Relaxed structures: Fm-3m Pt(110) on Fd-3m CoAl2O4(110)

4 cells of Pt(110) on 1 of CoAl2O4(110), with [1-10] along [1-10]; the film is strained by +2.5% and +2.5% in the plane and −2.3% along its normal. The learned potential PET-MAD placed the film on the substrate, for up to three pairs of terminations. DFT then relaxed up to 6 Å on each side of the interface, with the rest of the substrate held and the rest of the film rigid, and the same atoms of each slab alone.

The interface (Al28Co14O56Pt36), relaxed in r2SCAN+rVV10:
134
Lattice="5.7049 0 0 0 8.0679 0 0 0 46.08" pbc="T T F"
O 2.859 3.457 6.916
Al 2.854 5.051 7.442
O 2.854 6.868 7.396
Co 2.853 2.072 8.219
O 1.371 0.87 8.667
O 4.334 0.868 8.668
O 1.527 5.236 8.671
O 4.176 5.238 8.673
Al 1.568 7.185 8.738
Al 4.139 7.184 8.741
Co 5.703 4.154 8.803
O 0.001 7.143 9.727
Al 0 1.057 9.867
O 2.852 6.906 10.018
Al 2.852 5.024 10.135
O 0 2.91 10.173
O 2.853 3.168 10.172
Al 1.44 2.994 11.445
Al 4.265 2.995 11.445
Co 0 6.098 11.44
Co 2.852 0.091 11.519
O 1.244 1.122 11.453
O 4.46 1.121 11.452
O 1.56 4.929 11.479
O 4.144 4.93 11.48
O 0 2.91 12.714
O 2.852 3.141 12.714
Al 0 1.008 12.877
Al 2.852 5.042 12.877
O 2.852 6.944 13.041
O 0 7.175 13.041
O 1.263 0.893 14.303
O 4.442 0.893 14.303
Co 2.852 2.017 14.303
Co 0 4.034 14.303
O 1.59 5.158 14.303
O 4.115 5.158 14.303
Al 1.426 7.059 14.303
Al 4.279 7.059 14.303
O 2.852 6.944 15.566
O 0 7.175 15.566
Al 0 1.008 15.73
Al 2.852 5.042 15.73
O 0 2.91 15.893
O 2.852 3.141 15.893
Co 2.852 0 17.156
O 1.263 1.124 17.156
O 4.442 1.124 17.156
Al 1.426 3.025 17.156
Al 4.279 3.025 17.156
O 1.59 4.927 17.156
O 4.115 4.927 17.156
Co 0 6.051 17.156
O 0 2.91 18.419
O 2.852 3.141 18.419
Al 0 1.008 18.582
Al 2.852 5.042 18.582
O 2.852 6.944 18.746
O 0 7.175 18.746
O 1.263 0.893 20.008
O 4.442 0.893 20.008
Co 2.852 2.017 20.008
Co 0 4.034 20.008
O 1.59 5.158 20.008
O 4.115 5.158 20.008
Al 1.426 7.059 20.008
Al 4.279 7.059 20.008
O 2.852 6.944 21.271
O 0 7.175 21.271
Al 0 1.008 21.435
Al 2.852 5.042 21.435
O 0 2.91 21.598
O 2.852 3.141 21.598
Co 2.851 0.081 22.794
O 1.243 1.141 22.85
O 1.583 4.914 22.845
O 4.123 4.912 22.841
O 4.461 1.139 22.856
Al 1.421 3.021 22.874
Al 4.285 3.019 22.872
Co 5.703 6.038 22.855
O 2.857 3.136 24.136
O 5.704 2.957 24.181
Al 2.86 5.003 24.243
O 2.846 6.884 24.282
Al 5.702 1.08 24.376
O 5.698 7.133 24.497
Al 1.497 7.12 25.499
Al 4.185 7.149 25.54
O 1.347 0.833 25.562
O 4.36 0.838 25.588
O 1.582 5.168 25.7
O 4.178 5.271 25.663
Co 2.84 1.949 25.762
Co 5.699 4.014 25.884
O 2.778 6.988 26.791
O 3.209 3.301 27.038
Al 2.926 5.124 27.013
Pt 5.018 3.287 28.268
Pt 1.914 3.28 28.645
Pt 5.001 7.414 28.562
Pt 2.038 7.461 28.693
Pt 3.412 5.34 29.545
Pt 0.455 1.344 29.823
Pt 3.411 1.371 29.789
Pt 0.471 5.354 29.777
Pt 4.559 3.396 31.149
Pt 1.689 3.367 31.226
Pt 1.676 7.392 31.218
Pt 4.52 7.356 31.219
Pt 0.211 1.348 32.541
Pt 3.077 1.359 32.52
Pt 0.218 5.379 32.527
Pt 3.069 5.371 32.468
Pt 1.662 3.366 33.898
Pt 4.515 3.366 33.898
Pt 1.662 7.4 33.898
Pt 4.515 7.4 33.898
Pt 0.239 1.351 35.227
Pt 3.091 1.351 35.227
Pt 0.239 5.385 35.227
Pt 3.091 5.385 35.227
Pt 1.668 3.37 36.554
Pt 4.52 3.37 36.554
Pt 1.668 7.404 36.554
Pt 4.52 7.404 36.554
Pt 0.247 1.352 38.068
Pt 3.1 1.352 38.068
Pt 0.247 5.386 38.068
Pt 3.1 5.386 38.068
Pt 1.677 3.369 39.156
Pt 4.53 3.369 39.156
Pt 1.677 7.403 39.156
Pt 4.53 7.403 39.156

The strained slab of Fm-3m Pt(110) alone (Pt36), relaxed in r2SCAN+rVV10:
36
Lattice="5.7049 0 0 0 8.0679 0 0 0 24" pbc="T T F"
Pt 1.954 3.365 6.751
Pt 4.808 3.365 6.751
Pt 1.955 7.399 6.75
Pt 4.808 7.399 6.751
Pt 0.466 1.348 7.826
Pt 3.318 1.348 7.826
Pt 0.466 5.382 7.826
Pt 3.318 5.382 7.825
Pt 1.686 3.364 9.351
Pt 4.538 3.364 9.351
Pt 1.686 7.398 9.351
Pt 4.538 7.398 9.351
Pt 0.226 1.346 10.627
Pt 3.079 1.346 10.626
Pt 0.226 5.38 10.626
Pt 3.079 5.38 10.626
Pt 1.663 3.363 12.01
Pt 4.515 3.363 12.01
Pt 1.663 7.397 12.01
Pt 4.515 7.397 12.01
Pt 0.239 1.348 13.339
Pt 3.092 1.348 13.339
Pt 0.239 5.382 13.339
Pt 3.092 5.382 13.339
Pt 1.668 3.367 14.666
Pt 4.52 3.367 14.666
Pt 1.668 7.401 14.666
Pt 4.52 7.401 14.666
Pt 0.248 1.349 16.18
Pt 3.1 1.349 16.18
Pt 0.248 5.383 16.18
Pt 3.1 5.383 16.18
Pt 1.678 3.366 17.269
Pt 4.53 3.366 17.269
Pt 1.678 7.4 17.269
Pt 4.53 7.4 17.269
